Relaxed structures: Si0.46875Ge0.53125/Ge on Si0.25Ge0.75(001)

Each layer is strained to the substrate's lattice, and an alloy is one quasirandom cell.

A superlattice of the two layers (Ge76Si20), relaxed in r2SCAN:
96
Lattice="7.9139 0 0 0 7.9139 0 0 0 33.5724" pbc="T T T"
Ge 3.987 0.004 0.693
Ge 7.883 0.005 0.714
Ge 0.02 3.954 0.714
Ge 3.935 3.955 0.693
Si 5.927 0.024 2.104
Ge 5.927 3.933 2.112
Si 1.985 3.958 2.082
Ge 1.987 7.912 2.089
Si 5.908 1.948 3.468
Ge 2.006 2.01 3.468
Ge 2.006 5.903 3.48
Ge 5.908 5.968 3.481
Si 3.982 1.978 4.835
Ge 7.887 1.977 4.843
Ge 0 5.935 4.885
Si 3.958 5.935 4.873
Si 0.025 0.013 6.226
Si 3.932 0.012 6.167
Si 3.991 3.944 6.167
Si 7.882 3.943 6.225
Si 1.995 0.032 7.533
Ge 5.92 0.027 7.54
Ge 1.995 3.926 7.533
Si 5.92 3.929 7.539
Si 2.009 1.95 8.906
Si 5.906 2.007 8.907
Ge 5.904 5.904 8.909
Ge 2.009 5.967 8.908
Ge 0 1.979 10.246
Si 3.957 1.979 10.245
Si 3.961 5.936 10.295
Ge 7.909 5.936 10.301
Ge 3.993 0.014 11.635
Ge 3.927 3.945 11.635
Ge 7.877 0.016 11.699
Ge 0.028 3.943 11.699
Ge 1.997 0.006 13.046
Si 5.915 0.033 13.076
Si 1.997 3.949 13.054
Ge 5.915 3.925 13.068
Ge 2.016 2.004 14.444
Si 5.898 1.955 14.445
Ge 2.016 5.909 14.433
Ge 5.898 5.962 14.434
Si 3.982 1.977 15.821
Ge 7.886 1.977 15.803
Ge -0.001 5.935 15.821
Si 3.958 5.935 15.836
Ge 0.002 0.004 17.234
Ge 3.956 0.002 17.195
Ge 3.968 3.954 17.195
Ge 7.904 3.951 17.234
Ge 1.988 0.005 18.64
Ge 5.926 -0.001 18.641
Ge 1.988 3.951 18.631
Ge 5.926 3.957 18.65
Ge 1.983 1.98 20.062
Ge 5.931 1.976 20.063
Ge 1.983 5.933 20.053
Ge 5.932 5.937 20.063
Ge 0 1.978 21.478
Ge 3.957 1.978 21.485
Ge 0.002 5.935 21.476
Ge 3.955 5.935 21.483
Ge 0.002 -0.001 22.899
Ge 3.956 -0.001 22.904
Ge 0.001 3.957 22.899
Ge 3.957 3.957 22.904
Ge 1.978 0 24.323
Ge 5.936 -0.001 24.322
Ge 1.978 3.957 24.323
Ge 5.936 3.957 24.322
Ge 1.979 1.978 25.744
Ge 5.936 1.979 25.744
Ge 1.979 5.936 25.744
Ge 5.936 5.935 25.744
Ge 0.001 1.979 27.165
Ge 3.956 1.979 27.166
Ge 0 5.935 27.164
Ge 3.957 5.935 27.165
Ge 3.958 0 28.588
Ge 7.913 0 28.585
Ge 0.002 3.958 28.585
Ge 3.955 3.958 28.588
Ge 5.937 0 30.01
Ge 1.977 3.959 30.013
Ge 5.937 3.958 30.001
Ge 1.976 7.912 30.004
Ge 1.974 1.973 31.425
Ge 5.94 1.985 31.424
Ge 1.974 5.942 31.436
Ge 5.94 5.93 31.426
Ge 3.957 1.979 32.838
Ge 3.963 5.936 32.845
Ge 0 1.979 32.854
Ge 7.908 5.936 32.862
